Relaxed structures: R3m KNO3(11-20) on P63mc PbI2(0001)

3 cells of KNO3(11-20) on 4 of PbI2(0001), with [0001] along [1-100]; the film is strained by −2.9% and −3.9% in the plane and +2.8% along its normal. The learned potential PET-MAD placed the film on the substrate, for up to three pairs of terminations. DFT then relaxed up to 6 Å on each side of the interface, with the rest of the substrate held and the rest of the film rigid, and the same atoms of each slab alone.

The interface (32 I, 21 K, 21 N, 63 O and 16 Pb atoms), relaxed in r2SCAN+rVV10:
153
Lattice="0 7.915 0 -9.1394 0 0 0 0 60.48" pbc="T T F"
I -4.572 2.634 7.078
I -0.002 2.634 7.078
I -6.857 6.591 7.078
I -2.287 6.591 7.078
Pb -6.855 1.314 8.963
Pb -2.286 1.314 8.963
Pb -4.57 5.272 8.963
Pb -0.001 5.272 8.963
I -6.858 3.953 10.841
I -2.289 3.953 10.841
I -4.574 7.91 10.841
I -0.004 7.91 10.841
I -6.855 1.319 14.169
I -2.285 1.319 14.169
I -4.57 5.277 14.169
I 0 5.277 14.169
Pb -4.57 2.638 16.051
Pb 0 2.638 16.051
Pb -6.855 6.596 16.051
Pb -2.285 6.596 16.051
I -4.57 0 17.932
I 0 0 17.932
I -6.855 3.957 17.932
I -2.285 3.957 17.932
I -4.57 2.638 21.23
I 0 2.638 21.23
I -6.855 6.596 21.23
I -2.285 6.596 21.23
Pb -6.855 1.319 23.112
Pb -2.285 1.319 23.112
Pb -4.57 5.277 23.112
Pb 0 5.277 23.112
I -4.57 0 24.993
I 0 0 24.993
I -6.855 3.957 24.993
I -2.285 3.957 24.993
I -6.872 1.269 28.345
I -2.291 1.342 28.303
I -9.095 5.25 28.312
I -4.621 5.272 28.334
Pb -4.559 2.642 30.2
Pb -0.019 2.611 30.2
Pb -6.88 6.579 30.244
Pb -2.26 6.587 30.154
I -2.309 3.968 32.031
I -4.518 7.882 32.037
I -6.861 3.914 32.128
I -0.065 7.907 32.108
O -0.458 5.001 34.735
O -3.6 2.249 34.755
O -6.663 7.545 34.763
K -1.041 2.417 35.619
O -2.289 5.741 35.637
N -7.215 0.199 35.735
O -8.425 0.496 35.69
N -4.163 2.811 35.725
O -5.391 3.031 35.698
K -7.097 5.008 35.687
N -1.063 5.518 35.704
K -4.098 7.631 35.675
O -3.49 3.118 36.744
O -6.548 0.434 36.778
O -0.434 5.768 36.767
O -1.995 0.494 37.347
O -8.094 3.119 37.352
O -5.034 5.733 37.376
O -3.878 0.473 38.425
N -2.627 0.507 38.43
K -5.658 2.466 38.444
N -8.725 3.139 38.435
O -0.837 3.114 38.429
K -2.598 5.114 38.433
K -8.701 7.754 38.447
O -6.913 5.74 38.458
N -5.663 5.771 38.462
O -2.002 0.505 39.517
O -8.102 3.133 39.523
O -5.035 5.785 39.545
O -6.583 0.405 40.138
O -3.537 3.043 40.138
O -0.49 5.681 40.138
N -7.185 0.525 41.239
O -8.409 0.713 41.238
K -1.104 2.501 41.239
N -4.138 3.163 41.239
O -5.363 3.351 41.238
K -7.197 5.139 41.239
N -1.092 5.801 41.239
O -2.316 5.989 41.238
K -4.15 7.778 41.239
O -6.584 0.404 42.339
O -3.537 3.043 42.339
O -0.491 5.681 42.339
O -2.013 0.405 42.933
O -8.106 3.043 42.933
O -5.06 5.681 42.933
N -2.615 0.525 44.033
O -3.84 0.713 44.032
K -5.673 2.501 44.033
N -8.708 3.163 44.033
O -0.793 3.351 44.032
K -2.627 5.139 44.033
N -5.662 5.801 44.033
O -6.886 5.989 44.032
K -8.72 7.778 44.033
O -2.014 0.404 45.134
O -8.107 3.043 45.134
O -5.061 5.681 45.134
O -6.583 0.405 45.727
O -3.537 3.043 45.727
O -0.49 5.681 45.727
N -7.185 0.525 46.827
O -8.409 0.713 46.826
K -1.104 2.501 46.827
N -4.138 3.163 46.827
O -5.363 3.351 46.826
K -7.197 5.139 46.827
N -1.092 5.801 46.827
O -2.316 5.989 46.826
K -4.15 7.778 46.827
O -6.584 0.404 47.928
O -3.537 3.043 47.928
O -0.491 5.681 47.928
O -1.998 0.51 48.563
O -8.091 3.149 48.563
O -5.045 5.787 48.563
O -3.872 0.474 49.649
N -2.623 0.506 49.646
K -5.656 2.45 49.647
N -8.716 3.144 49.646
O -0.826 3.112 49.649
K -2.609 5.089 49.647
O -6.919 5.751 49.649
N -5.67 5.782 49.646
K -8.702 7.727 49.647
O -1.997 0.474 50.73
O -8.09 3.112 50.73
O -5.044 5.751 50.73
O -6.549 0.46 51.353
O -3.502 3.098 51.353
O -0.456 5.737 51.353
N -7.2 0.212 52.401
K -1.044 2.381 52.424
N -4.154 2.85 52.401
K -7.137 5.019 52.424
N -1.107 5.489 52.401
K -4.091 7.657 52.424
O -8.414 0.483 52.453
O -5.367 3.121 52.453
O -2.321 5.76 52.453
O -3.587 2.291 53.366
O -0.54 4.929 53.366
O -6.633 7.567 53.366

The strained slab of R3m KNO3(11-20) alone (21 K, 21 N and 63 O atoms), relaxed in r2SCAN+rVV10:
105
Lattice="0 7.915 0 -9.1394 0 0 0 0 32" pbc="T T F"
O -3.586 2.284 6.689
O -0.539 4.922 6.689
O -6.632 7.56 6.689
O -8.419 0.464 7.612
K -1.045 2.383 7.615
O -5.372 3.102 7.612
K -7.138 5.021 7.615
O -2.326 5.741 7.611
K -4.091 7.66 7.615
N -7.199 0.204 7.657
N -4.153 2.842 7.657
N -1.106 5.481 7.656
O -6.54 0.465 8.699
O -3.493 3.104 8.699
O -0.447 5.742 8.699
O -1.997 0.476 9.309
O -8.089 3.114 9.309
O -5.043 5.753 9.309
O -3.877 0.466 10.39
N -2.626 0.496 10.395
K -5.649 2.469 10.393
N -8.719 3.134 10.395
O -0.831 3.105 10.39
K -2.603 5.108 10.393
O -6.923 5.743 10.39
N -5.672 5.772 10.395
K -8.696 7.746 10.393
O -2 0.493 11.48
O -8.093 3.131 11.48
O -5.046 5.769 11.48
O -6.58 0.393 12.106
O -3.534 3.031 12.106
O -0.487 5.67 12.106
N -7.182 0.513 13.206
O -8.406 0.701 13.205
K -1.101 2.489 13.206
N -4.136 3.151 13.206
O -5.36 3.339 13.205
K -7.194 5.128 13.206
N -1.089 5.79 13.206
O -2.313 5.977 13.205
K -4.147 7.766 13.206
O -6.581 0.393 14.307
O -3.534 3.031 14.307
O -0.488 5.669 14.307
O -2.01 0.393 14.9
O -8.103 3.031 14.9
O -5.057 5.67 14.9
N -2.612 0.513 16.001
O -3.837 0.701 16
K -5.671 2.489 16.001
N -8.705 3.151 16.001
O -0.79 3.339 16
K -2.624 5.128 16.001
N -5.659 5.79 16.001
O -6.883 5.977 16
K -8.717 7.766 16.001
O -2.011 0.393 17.101
O -8.104 3.031 17.101
O -5.058 5.669 17.101
O -6.58 0.393 17.695
O -3.534 3.031 17.695
O -0.487 5.67 17.695
N -7.182 0.513 18.795
O -8.406 0.701 18.794
K -1.101 2.489 18.795
N -4.136 3.151 18.795
O -5.36 3.339 18.794
K -7.194 5.128 18.795
N -1.089 5.79 18.795
O -2.313 5.977 18.794
K -4.147 7.766 18.795
O -6.581 0.393 19.896
O -3.534 3.031 19.896
O -0.488 5.669 19.896
O -1.996 0.499 20.531
O -8.088 3.137 20.531
O -5.042 5.775 20.531
O -3.869 0.462 21.617
N -2.62 0.494 21.613
K -5.653 2.439 21.615
N -8.713 3.132 21.613
O -0.823 3.1 21.617
K -2.607 5.077 21.615
O -6.916 5.739 21.617
N -5.667 5.77 21.613
K -8.699 7.715 21.615
O -1.994 0.462 22.698
O -8.087 3.1 22.698
O -5.041 5.739 22.698
O -6.546 0.448 23.321
O -3.499 3.086 23.321
O -0.453 5.725 23.321
N -7.197 0.2 24.369
O -8.411 0.471 24.421
K -1.041 2.369 24.392
N -4.151 2.839 24.369
O -5.364 3.109 24.421
K -7.134 5.007 24.392
N -1.104 5.477 24.369
O -2.318 5.748 24.421
K -4.088 7.646 24.392
O -3.584 2.279 25.334
O -0.537 4.917 25.334
O -6.63 7.555 25.334
